Relaxed crystal structures

Cu24FeSn4W3S32 (I-42m), relaxed in r2SCAN:
{"group": "I-42m", "cell": {"a": 10.666, "c": 20.999}, "sites": [["Cu", "8i", 0.2454, 0.2454, 0.0023], ["Cu", "8i", 0.2471, 0.2471, 0.7517], ["Cu", "16j", 0.0009, 0.2489, 0.6254], ["Cu", "16j", 0.0031, 0.2475, 0.1226], ["Fe", "2a", 0, 0, 0], ["Sn", "4c", 0, 0.5, 0], ["Sn", "4d", 0, 0.5, 0.25], ["W", "2b", 0, 0, 0.5], ["W", "4e", 0, 0, 0.2513], ["S", "8i", 0.1198, 0.1198, 0.8116], ["S", "8i", 0.1218, 0.1218, 0.0614], ["S", "8i", 0.1225, 0.1225, 0.5605], ["S", "8i", 0.1233, 0.1233, 0.3114], ["S", "16j", 0.1316, 0.3666, 0.1843], ["S", "16j", 0.1325, 0.3667, 0.4339]]}

Cu24MnSn3W4S32 (I-42m), relaxed in r2SCAN:
{"group": "I-42m", "cell": {"a": 10.647, "c": 20.996}, "sites": [["Cu", "8i", 0.2457, 0.2457, 0], ["Cu", "8i", 0.2499, 0.2499, 0.7517], ["Cu", "16j", 0.0005, 0.2514, 0.3751], ["Cu", "16j", 0.0028, 0.2467, 0.8762], ["Mn", "2a", 0, 0, 0], ["Sn", "2b", 0, 0, 0.5], ["Sn", "4e", 0, 0, 0.25], ["W", "4c", 0, 0.5, 0], ["W", "4d", 0, 0.5, 0.25], ["S", "8i", 0.1259, 0.1259, 0.9369], ["S", "8i", 0.1324, 0.1324, 0.6839], ["S", "8i", 0.1328, 0.1328, 0.1843], ["S", "8i", 0.1341, 0.1341, 0.4348], ["S", "16j", 0.1212, 0.3774, 0.0612], ["S", "16j", 0.1208, 0.377, 0.8116]]}

Cu24Sn3RuW4S32 (I-42m), relaxed in r2SCAN:
{"group": "I-42m", "cell": {"a": 10.656, "c": 20.892}, "sites": [["Cu", "8i", 0.2471, 0.2471, 0.4995], ["Cu", "8i", 0.2499, 0.2499, 0.2487], ["Cu", "16j", 0.0005, 0.2529, 0.1251], ["Cu", "16j", 0.0035, 0.2451, 0.623], ["Sn", "2a", 0, 0, 0], ["Sn", "4e", 0, 0, 0.2496], ["Ru", "2b", 0, 0, 0.5], ["W", "4c", 0, 0.5, 0], ["W", "4d", 0, 0.5, 0.25], ["S", "8i", 0.1238, 0.1238, 0.5597], ["S", "8i", 0.132, 0.132, 0.316], ["S", "8i", 0.1325, 0.1325, 0.8163], ["S", "8i", 0.1341, 0.1341, 0.0657], ["S", "16j", 0.1202, 0.3759, 0.6883], ["S", "16j", 0.1209, 0.3771, 0.4387]]}

Cu24CrSn3W4S32 (I-42m), relaxed in r2SCAN:
{"group": "I-42m", "cell": {"a": 10.655, "c": 20.911}, "sites": [["Cu", "8i", 0.2459, 0.2459, 0.0004], ["Cu", "8i", 0.2495, 0.2495, 0.7517], ["Cu", "16j", 0.0011, 0.2524, 0.3749], ["Cu", "16j", 0.0017, 0.2457, 0.877], ["Cr", "2a", 0, 0, 0], ["Sn", "2b", 0, 0, 0.5], ["Sn", "4e", 0, 0, 0.2504], ["W", "4c", 0, 0.5, 0], ["W", "4d", 0, 0.5, 0.25], ["S", "8i", 0.1227, 0.1227, 0.9395], ["S", "8i", 0.1324, 0.1324, 0.6836], ["S", "8i", 0.1325, 0.1325, 0.1845], ["S", "8i", 0.1343, 0.1343, 0.4347], ["S", "16j", 0.1198, 0.376, 0.8118], ["S", "16j", 0.1215, 0.3776, 0.0612]]}

Cu24CoSn4W3S32 (I-42m), relaxed in r2SCAN:
{"group": "I-42m", "cell": {"a": 10.645, "c": 20.999}, "sites": [["Cu", "8i", 0.2432, 0.2432, 0.0029], ["Cu", "8i", 0.2466, 0.2466, 0.7516], ["Cu", "16j", 0.0006, 0.2489, 0.6252], ["Cu", "16j", 0.0041, 0.2467, 0.1218], ["Co", "2a", 0, 0, 0], ["Sn", "4c", 0, 0.5, 0], ["Sn", "4d", 0, 0.5, 0.25], ["W", "2b", 0, 0, 0.5], ["W", "4e", 0, 0, 0.2515], ["S", "8i", 0.1183, 0.1183, 0.0602], ["S", "8i", 0.1195, 0.1195, 0.8117], ["S", "8i", 0.1229, 0.1229, 0.5603], ["S", "8i", 0.1237, 0.1237, 0.3115], ["S", "16j", 0.1315, 0.3663, 0.1839], ["S", "16j", 0.1331, 0.3668, 0.4341]]}

Cu24NiSn4W3S32 (I-42m), relaxed in r2SCAN:
{"group": "I-42m", "cell": {"a": 10.652, "c": 20.956}, "sites": [["Cu", "8i", 0.2436, 0.2436, 0.0031], ["Cu", "8i", 0.2461, 0.2461, 0.7518], ["Cu", "16j", 0.0005, 0.2489, 0.6253], ["Cu", "16j", 0.005, 0.2464, 0.1216], ["Ni", "2a", 0, 0, 0], ["Sn", "4c", 0, 0.5, 0], ["Sn", "4d", 0, 0.5, 0.25], ["W", "2b", 0, 0, 0.5], ["W", "4e", 0, 0, 0.2515], ["S", "8i", 0.1184, 0.1184, 0.06], ["S", "8i", 0.1194, 0.1194, 0.812], ["S", "8i", 0.1229, 0.1229, 0.5604], ["S", "8i", 0.1238, 0.1238, 0.3114], ["S", "16j", 0.1315, 0.3661, 0.184], ["S", "16j", 0.1331, 0.3667, 0.9341]]}
